Relaxed structures: amorphous Zr53Y25Mg22

A learned potential made each cell by melting and quenching, and DFT then relaxed it at 0 K.

A cell of the glass, with its volume free (Mg21Y24Zr51), relaxed in r2SCAN:
96
Lattice="13.4819 0 0 0 13.4819 0 0 0 13.4819" pbc="T T T"
Y 11.76 4.735 0.046
Zr 10.128 7.762 0.456
Y 3.904 11.71 0.511
Y 6.96 7.156 0.588
Y 7.547 10.782 0.74
Zr 0.511 11.211 0.759
Y 11.74 0.332 0.909
Zr 2.239 8.611 0.87
Mg 1.477 5.242 1.01
Mg 3.577 2.816 1.116
Zr 1.628 0.425 1.34
Zr 12.838 8.329 1.259
Zr 10.831 10.667 1.509
Zr 4.878 9.086 1.615
Mg 8.339 0.329 2.121
Zr 6.602 3.169 2.331
Y 9.023 5.276 2.256
Zr 5.212 0.637 2.634
Zr 10.565 2.743 2.649
Y 4.486 5.993 2.606
Zr 0.1 2.705 2.691
Zr 12.492 5.53 2.937
Zr 5.637 11.289 3.286
Y 2.361 11.006 3.403
Y 10.563 8.073 3.648
Y 7.243 8.31 3.701
Mg 12.831 10.339 3.745
Zr 2.43 3.904 3.842
Zr 13.279 13.431 3.808
Y 1.295 7.539 3.887
Mg 8.904 11.069 3.921
Zr 2.72 0.635 4.172
Zr 10.349 0.243 4.55
Zr 8.325 2.476 4.703
Mg 4.331 8.798 4.708
Zr 6.954 5.251 4.915
Zr 5.105 2.725 4.987
Zr 6.865 13.357 5.1
Mg 11.785 2.745 5.242
Mg 10.15 5.091 5.378
Zr 0.014 5.232 5.736
Zr 1.135 2.318 6.012
Y 3.475 5.933 6.027
Zr 4.375 11.768 6.043
Mg 12.395 8.107 6.152
Y 11.206 11.019 6.249
Zr 1.437 12.509 6.337
Zr 8.802 7.771 6.504
Zr 7.325 10.425 6.522
Zr 5.953 7.485 7.027
Y 2.194 9.296 7.093
Zr 3.663 1.035 7.157
Mg 12.184 0.491 7.252
Mg 6.884 2.072 7.42
Zr 9.034 13.038 7.361
Zr 9.773 2.46 7.665
Zr 7.836 5.07 7.901
Zr 12.377 3.805 8.067
Zr 6.179 12.793 8.129
Zr 10.671 6.362 8.17
Zr 1.698 4.413 8.258
Y 4.778 4.073 8.385
Mg 5.141 9.919 8.692
Y 0.078 7.343 8.94
Zr 10.629 9.389 8.919
Mg 0 11.062 8.888
Zr 3.028 12.126 8.996
Y 1.155 1.394 9.341
Zr 7.998 7.803 9.357
Y 3.336 7.103 9.539
Zr 8.175 11.105 9.682
Zr 10.901 12.475 9.781
Mg 4.785 1.342 10.034
Zr 8.383 0.743 10.11
Zr 10.074 4.092 10.136
Zr 7.241 3.24 10.329
Zr 11.496 1.7 10.394
Zr 13.122 4.538 10.635
Mg 5.958 5.963 10.701
Mg 5.454 12.097 11.031
Zr 11.32 7.22 11.101
Y 2.044 10.106 11.346
Y 2.952 3.898 11.406
Y 5.619 9.08 11.675
Zr 9.059 9.126 11.681
Zr 0.007 12.912 11.69
Zr 8.793 5.892 11.945
Zr 2.79 0.236 11.984
Y 12.04 10.13 12.032
Mg 0.819 6.98 12.115
Mg 9.494 12.519 12.439
Mg 0.431 2.358 12.792
Mg 3.897 6.646 12.88
Y 6.097 0.931 13.022
Y 9.061 2.542 13.019
Mg 5.997 4.223 13.061

A cell of the glass, with its volume free (Mg23Y26Zr55), relaxed in r2SCAN:
104
Lattice="13.8356 0 0 0 13.8356 0 0 0 13.8356" pbc="T T T"
Y 2.959 10.144 0.091
Zr 1.219 7.426 0.18
Zr 12.307 12.055 0.25
Zr 1.839 13.403 0.26
Mg 8.923 4.301 0.362
Mg 10.29 0.503 0.734
Y 11.473 6.451 0.832
Zr 4.087 1.898 1.159
Y 6.742 6.64 1.16
Mg 12.876 9.274 1.206
Zr 11.762 3.141 1.272
Zr 1.087 2.655 1.427
Y 3.366 5.188 1.406
Mg 6.218 10.139 1.496
Y 9.43 9.229 1.666
Zr 12.936 0.284 2.233
Zr 1.002 11.621 2.209
Zr 6.419 0.128 2.344
Zr 6.324 3.408 2.252
Mg 4.067 8.19 2.437
Mg 0.482 5.681 2.707
Zr 3.943 11.872 2.712
Mg 9.57 12.754 2.876
Y 9.171 2.484 3.07
Zr 2.529 0.455 3.251
Y 9.129 5.892 3.53
Y 1.265 8.93 3.679
Zr 2.738 3.444 3.862
Y 12.221 11.417 3.874
Zr 5.413 5.327 4.128
Mg 6.696 8.236 4.055
Y 12.005 7.758 4.235
Y 7.192 11.369 4.26
Y 12.33 3.983 4.414
Zr 5.088 1.876 4.59
Zr 0.278 1.253 4.709
Zr 11.367 0.754 4.932
Zr 2.874 6.535 4.917
Mg 9.546 9.469 4.904
Zr 4.199 9.889 5.188
Zr 1.746 11.937 5.242
Y 7.839 0.675 5.332
Zr 4.793 12.87 5.44
Zr 7.358 4.109 5.957
Mg 8.26 7.284 6.347
Zr 2.533 0.989 6.455
Zr 9.819 2.571 6.52
Mg 1.208 3.975 6.471
Zr 4.236 4.071 6.543
Zr 0.083 6.673 6.533
Mg 13.079 9.972 6.624
Y 10.064 12.075 6.769
Y 10.898 5.715 6.92
Zr 2.18 8.977 6.884
Y 5.344 6.986 7.13
Zr 12.619 2.53 7.313
Zr 7.131 10.221 7.316
Y 13.505 13.233 7.557
Zr 4.938 1.164 7.825
Zr 10.307 9.059 7.811
Zr 3.772 12.003 7.846
Zr 7.099 13.027 7.916
Zr 2.323 6.459 8.459
Zr 7.544 2.337 8.552
Zr 8.101 5.379 8.825
Zr 10.621 0.583 8.917
Mg 2.377 3.09 9.025
Zr 13.475 8.258 9.177
Zr 1.386 10.719 9.239
Zr 10.362 3.431 9.315
Zr 13.52 5.157 9.272
Zr 7.858 8.203 9.273
Y 4.655 9.364 9.306
Mg 5.22 4.188 9.363
Mg 12.018 11.1 9.477
Mg 2.336 0.209 9.589
Mg 10.742 6.848 9.876
Zr 8.731 11.111 9.9
Zr 5.839 12.26 10.346
Y 13.261 2.218 10.365
Zr 8.197 0.232 10.708
Mg 5.688 6.569 10.785
Zr 2.221 8.331 11.1
Y 4.969 1.537 11.164
Zr 3.23 11.571 11.19
Zr 7.872 3.763 11.271
Mg 0.194 12.915 11.262
Y 2.554 5.092 11.573
Zr 10.951 12.963 11.678
Zr 13.241 6.998 11.812
Zr 10.231 2.002 12.018
Zr 11.134 4.666 11.966
Y 10.835 9.524 12.029
Zr 0.178 9.994 12.105
Y 6.342 9.66 12.179
Mg 2.019 2.022 12.325
Y 8.58 6.995 12.27
Mg 5.523 4.291 13.054
Zr 13.735 4.503 13.225
Mg 4.304 7.404 13.164
Zr 12.937 1.25 13.31
Y 8.368 12.001 13.461
Mg 5.053 12.817 13.492
Y 7.359 1.488 13.627

A cell of the glass, with its volume free (Mg21Y24Zr51), relaxed in r2SCAN:
96
Lattice="13.4827 0 0 0 13.4827 0 0 0 13.4827" pbc="T T T"
Zr 1.997 0.459 0.393
Y 2.838 5.751 0.63
Y 11.678 5.856 0.845
Mg 5.646 10.738 0.822
Y 7.511 2.292 1.033
Zr 8.885 11.323 1.005
Mg 7.892 5.798 1.599
Zr 4.77 0.191 1.736
Mg 2.66 11.093 1.763
Y 12.811 11.488 1.845
Mg 5.257 4.256 2.005
Y 10.434 0.506 2.08
Mg 4.086 8.397 2.238
Y 10.733 8.735 2.4
Mg 0.021 1.367 2.505
Y 0.855 8.077 2.504
Zr 2.946 2.53 2.589
Mg 9.885 3.898 2.886
Y 7.488 9.092 2.889
Mg 0.445 4.428 2.96
Zr 7.383 12.914 3.018
Zr 2.99 5.782 3.909
Zr 2.209 13.249 3.901
Zr 5.845 6.489 4.011
Mg 5.052 11.067 3.974
Zr 9.689 11.466 4.07
Zr 7.165 3.43 4.263
Zr 8.669 6.346 4.696
Y 11.902 6.306 4.697
Mg 12.766 9.874 4.821
Zr 8.968 0.951 4.935
Y 5.088 0.593 4.981
Y 11.847 2.685 4.97
Zr 2.296 10.593 5.141
Y 12.537 12.942 5.233
Zr 4.076 8.381 5.295
Zr 1.629 1.971 5.395
Mg 4.25 3.55 5.564
Zr 10.15 8.909 5.589
Zr 1.184 7.737 5.907
Zr 7.186 8.831 5.931
Zr 1.032 4.705 6.029
Zr 7.728 12.101 6.442
Zr 9.222 3.665 6.486
Zr 6.624 5.139 6.721
Mg 4.963 10.771 7.138
Zr 3.52 6.085 7.166
Zr 10.67 11.181 7.437
Y 6.796 1.919 7.547
Mg 0.367 10.927 7.545
Y 2.852 13.295 7.456
Zr 9.927 0.712 7.559
Zr 12.257 8.156 7.739
Y 11.796 4.831 7.753
Zr 9.166 7.098 7.789
Y 13.235 1.425 7.987
Zr 2.661 8.971 8.122
Zr 2.533 3.303 8.263
Zr 5.902 7.587 8.283
Zr 7.974 9.881 8.622
Zr 1.057 6.249 8.798
Zr 8.362 4.516 9.21
Zr 5.347 4.33 9.486
Y 6.054 12.631 9.535
Zr 9.255 12.347 9.816
Zr 12.427 12.378 9.866
Zr 2.368 11.337 9.979
Mg 4.297 1.488 10.102
Y 10.589 2.293 10.238
Y 10.603 9.353 10.232
Mg 0.018 3.666 10.324
Zr 0.325 9.18 10.251
Mg 5.016 9.742 10.358
Y 3.707 6.856 10.539
Zr 7.501 7.137 10.619
Y 11.03 6.025 10.707
Zr 1.493 0.811 10.851
Mg 7.204 2.097 10.958
Zr 2.902 3.933 11.302
Zr 7.564 10.6 11.737
Mg 0.636 6.344 11.942
Zr 8.497 4.624 12.154
Zr 4.009 12.385 12.227
Zr 0.511 11.441 12.31
Zr 5.689 4.947 12.448
Mg 9.433 0.389 12.508
Zr 10.989 11.251 12.478
Zr 12.534 0.442 12.653
Y 2.605 9.17 12.695
Zr 6.673 13.157 12.917
Zr 4.535 2.103 13.047
Y 9.18 8.205 13.1
Mg 5.83 7.955 13.215
Zr 12.588 8.743 13.239
Mg 10.739 2.975 13.404
Y 0.521 3.227 13.418

A cell of the glass, with its volume free (Mg23Y26Zr55), relaxed in r2SCAN:
104
Lattice="13.8178 0 0 0 13.8178 0 0 0 13.8178" pbc="T T T"
Mg 8.78 2.194 0.035
Zr 4.114 10.819 0.059
Y 12.458 2.421 0.39
Mg 7.003 4.854 0.587
Zr 12.558 12.712 0.621
Y 6.762 13.024 0.764
Zr 0.067 8.371 0.861
Mg 1.428 0.307 1.086
Zr 11.07 7.726 1.093
Zr 9.211 10.324 1.062
Zr 5.03 7.454 1.413
Mg 9.694 5.146 1.538
Y 4.396 2.072 1.598
Zr 2.296 6.071 2.034
Zr 2.61 9.287 2.112
Zr 1.343 3.134 2.216
Zr 7.992 7.817 2.238
Zr 11.984 10.229 2.444
Y 3.936 12.62 2.649
Y 9.887 13.266 2.573
Mg 7.378 2.249 2.678
Y 12.912 5.476 2.676
Zr 6.214 10.416 2.696
Zr 0.813 11.662 2.943
Zr 4.989 4.769 3.051
Mg 13.005 0.615 3.186
Y 10.602 2.687 3.196
Mg 0.399 8.604 4.073
Zr 2.141 0.743 4.219
Zr 6.772 13.189 4.244
Y 8.052 5.217 4.323
Y 10.897 7.487 4.343
Zr 5.807 7.567 4.26
Y 9.126 10.322 4.291
Mg 13.435 2.965 4.812
Zr 2.558 3.715 4.819
Zr 12.105 11.969 4.791
Zr 5.007 1.785 4.851
Mg 3.047 6.693 4.874
Y 3.587 9.868 4.907
Y 8.204 2.318 5.819
Mg 10.883 4.413 5.803
Mg 6.398 10.545 5.945
Y 13.73 5.994 5.964
Zr 1.107 11.435 6.028
Zr 5.324 4.592 6.124
Mg 8.099 7.96 6.125
Zr 3.936 12.818 6.107
Zr 11.204 1.024 6.209
Zr 0.088 0.362 6.286
Zr 12.496 9.305 6.527
Mg 9.154 12.672 6.47
Mg 1.83 8.359 7.136
Zr 6.451 0.092 7.187
Zr 3.238 1.915 7.239
Zr 5.158 7.656 7.157
Mg 10.603 6.976 7.442
Mg 2.671 5.366 7.657
Zr 7.768 5.395 7.738
Zr 12.152 12.032 7.652
Zr 9.661 9.889 7.847
Y 0.331 3.124 8.098
Zr 3.873 10.798 8.205
Mg 9.111 1.247 8.619
Zr 7.206 11.396 8.641
Zr 1.559 13.424 8.741
Y 6.138 2.596 8.783
Y 10.859 3.927 8.942
Mg 0.645 10.32 8.882
Zr 12.498 0.721 9.122
Y 13.39 6.748 9.165
Zr 5.224 5.403 9.367
Y 7.167 8.201 9.419
Zr 4.498 13.506 9.41
Zr 10.083 12.387 9.641
Zr 11.564 9.428 9.842
Y 3.473 8.342 10.015
Mg 9.859 6.82 10.154
Zr 2.737 2.12 10.263
Y 8.059 4.254 10.942
Y 2.142 5.375 10.917
Zr 2.427 11.537 11.019
Mg 5.485 10.83 11.069
Y 7.331 13.722 11.074
Zr 13.205 3.783 11.204
Zr 8.764 10.262 11.195
Zr 12.775 12.186 11.201
Y 10.785 1.494 11.47
Mg 0.477 9.078 11.491
Zr 0.634 0.423 11.764
Y 5.435 2.85 12.114
Zr 12.175 7.151 12.053
Y 5.985 6.87 12.152
Zr 10.671 4.717 12.599
Y 3.777 0.042 12.701
Zr 1.749 2.92 13.008
Zr 9.155 7.643 12.972
Zr 11.522 10.071 12.984
Mg 9.851 12.695 12.958
Zr 2.807 8.012 13.306
Mg 6.754 9.543 13.492
Zr 3.891 5.031 13.615
Zr 0.233 5.426 13.623
Zr 1.124 11.197 13.616

A cell of the glass, with its volume free (Mg21Y24Zr51), relaxed in r2SCAN:
96
Lattice="13.4716 0 0 0 13.4716 0 0 0 13.4716" pbc="T T T"
Y 12.53 1.621 0.034
Zr 6.925 12.321 0.196
Zr 4.56 1.277 0.323
Zr 9.628 8.35 0.616
Y 4.304 6.51 0.723
Zr 6.485 9.132 0.836
Zr 0.749 11.439 0.873
Zr 11.305 12.371 1.013
Zr 1.208 8.607 1.446
Zr 9.114 1.047 1.481
Y 6.754 3.648 1.457
Mg 3.788 12.162 1.479
Mg 0.009 4.048 1.831
Zr 12.338 7.191 1.988
Zr 7.684 6.676 2.113
Zr 1.326 0.53 2.3
Y 3.256 3.27 2.346
Y 10.245 4.577 2.398
Zr 11.835 9.987 2.386
Y 8.7 10.834 2.389
Zr 3.925 9.029 2.687
Zr 6.618 0.621 2.835
Mg 11.65 1.751 3.123
Zr 5.815 11.148 3.319
Y 1.89 6.276 3.423
Mg 4.973 5.86 3.61
Zr 1.928 11.224 3.753
Zr 12.666 12.502 3.851
Y 10.011 7.886 4.155
Zr 9.649 13.027 4.17
Y 3.677 0.363 4.395
Zr 7.708 4.975 4.364
Mg 6.54 8.309 4.366
Zr 0.192 8.816 4.383
Y 0.828 2.825 4.697
Zr 8.588 2.139 4.806
Mg 12.634 5.746 4.776
Y 5.376 2.983 5.421
Zr 6.688 13.2 5.527
Mg 3.361 8.169 5.618
Mg 8.137 10.484 5.67
Mg 10.396 4.519 5.932
Mg 4.366 10.905 5.887
Y 11.333 10.63 6.248
Mg 1.048 13.439 6.191
Y 11.523 1.275 6.348
Mg 2.763 4.958 6.325
Zr 5.56 6.056 6.51
Mg 8.439 6.905 6.727
Zr 8.921 13.295 7.147
Y 1.41 10.43 7.212
Y 0.772 7.233 7.309
Mg 11.214 7.429 7.315
Mg 2.712 2.365 7.515
Zr 7.935 3.733 7.457
Zr 6.022 8.922 7.538
Y 13.067 4.082 7.904
Zr 6.713 11.567 8.189
Y 3.694 12.984 8.183
Zr 6.369 1.268 8.322
Zr 3.847 7.083 8.448
Mg 12.789 12.521 8.418
Zr 8.946 9.305 8.527
Zr 4.915 4.139 8.826
Zr 10.044 5.331 9.305
Zr 7.055 6.548 9.324
Zr 12.111 9.564 9.444
Zr 3.865 9.927 9.408
Y 10.275 1.798 9.494
Zr 10.19 11.849 9.531
Y 0.687 1.374 9.924
Zr 2.011 4.76 10.084
Zr 12.783 6.502 10.147
Zr 7.604 3.58 10.309
Zr 1.744 11.646 10.379
Zr 7.714 13.016 10.459
Zr 4.172 1.769 10.616
Y 1.42 8.503 10.667
Zr 9.79 7.893 11.005
Y 6.815 9.624 10.974
Zr 12.473 3.883 11.083
Mg 4.469 7.135 11.222
Zr 4.787 12.471 11.359
Zr 12.48 12.165 11.614
Zr 4.827 4.156 11.974
Zr 9.834 0.228 12.273
Zr 9.66 10.736 12.337
Zr 6.851 1.61 12.36
Y 7.569 6.1 12.537
Mg 2.044 0.065 12.644
Mg 9.631 3.328 12.654
Mg 1.966 3.013 12.769
Zr 12.43 9.167 12.794
Mg 11.134 5.938 12.859
Y 3.522 9.841 12.892
Y 1.023 6.062 12.967

A cell of the glass, with its volume free (Mg23Y26Zr55), relaxed in r2SCAN:
104
Lattice="13.8394 0 0 0 13.8394 0 0 0 13.8394" pbc="T T T"
Mg 2.195 10.526 0.06
Zr 0.543 13.096 0.317
Y 6.564 10.099 0.39
Zr 12.561 10.435 0.68
Zr 11.533 4.68 0.825
Mg 5.695 13.297 1.002
Y 5.961 5.861 1.108
Zr 13.296 2.313 1.158
Y 2.426 3.25 1.162
Y 9.116 7.297 1.288
Zr 11.595 13.298 1.501
Zr 8.706 3.742 1.587
Zr 3.483 8.04 1.663
Zr 8.488 0.42 1.781
Mg 9.694 10.734 1.783
Zr 0.821 6.005 1.858
Zr 2.92 0.229 2.13
Mg 12.132 7.677 2.099
Zr 0.908 9.106 2.74
Y 3.761 10.987 2.782
Y 6.114 2.631 2.891
Zr 0.236 11.95 2.943
Zr 10.778 2.088 3.023
Mg 7.362 11.681 3.238
Zr 0.039 0.831 3.368
Y 3.612 5.398 3.635
Zr 0.312 3.835 3.848
Y 6.019 8.711 3.808
Zr 12.118 10.127 3.98
Y 11.204 5.288 4.098
Mg 7.606 5.717 4.063
Zr 10.398 12.838 4.194
Zr 5.209 13.586 4.288
Mg 3.097 2.153 4.405
Y 9.278 8.8 4.417
Zr 8.041 0.779 4.652
Zr 0.626 6.771 4.762
Zr 3.16 8.482 4.943
Zr 2.32 12.856 4.99
Zr 8.989 3.295 5.457
Zr 11.874 2.168 5.616
Zr 12.952 12.772 5.747
Zr 0.86 10.191 5.76
Mg 5.51 3.032 5.898
Mg 0.923 1.676 6.225
Zr 4.52 11.081 6.241
Mg 12.252 8.039 6.409
Y 7.662 12.003 6.378
Y 5.375 6.498 6.576
Y 10.733 10.813 6.742
Y 2.467 4.564 6.757
Y 9.439 6.504 6.964
Zr 10.008 0.387 7.061
Zr 3.904 0.475 7.148
Y 12.942 4.789 7.127
Mg 7.355 9.106 7.291
Zr 1.678 7.696 7.598
Mg 7.285 4.365 7.745
Zr 1.022 13.008 7.905
Y 7.105 1.095 8.057
Zr 10.236 3.351 8.072
Zr 13.551 9.971 8.522
Mg 12.662 1.615 8.557
Zr 4.599 8.851 8.644
Zr 2.59 10.684 8.584
Mg 1.724 2.179 8.949
Zr 4.595 3.527 8.902
Zr 5.763 11.851 9.023
Mg 11.965 12.589 9.064
Mg 12.623 7.106 9.437
Y 9.871 9.164 9.441
Zr 6.984 6.938 9.487
Zr 3.898 6.275 9.668
Zr 8.827 12.297 9.863
Zr 3.489 13.714 9.918
Mg 1.03 4.991 10.001
Mg 9.834 6.018 10.051
Mg 8.109 3.647 10.251
Y 9.915 1.203 10.455
Zr 1.605 8.29 10.497
Zr 5.657 1.72 10.893
Zr 7.155 10.088 10.984
Y 0.977 11.892 11.065
Zr 11.642 3.883 11.18
Mg 12.634 9.621 11.416
Zr 3.057 2.992 11.589
Zr 4.094 11.345 11.628
Y 13.801 1.503 11.696
Y 5.846 4.736 11.835
Zr 6.399 12.978 11.848
Y 4.507 8.442 11.997
Y 11.71 12.642 12.165
Zr 7.586 7.524 12.319
Y 11.631 6.981 12.597
Mg 9.798 9.797 12.711
Zr 9.2 4.861 12.791
Zr 3.049 0.228 12.901
Mg 0.196 4.665 12.882
Zr 7.796 1.883 12.996
Y 2.937 5.936 13.033
Zr 8.933 12.726 13.241
Mg 0.65 8.111 13.521
Zr 10.651 1.871 13.638
Zr 5.028 2.292 13.824
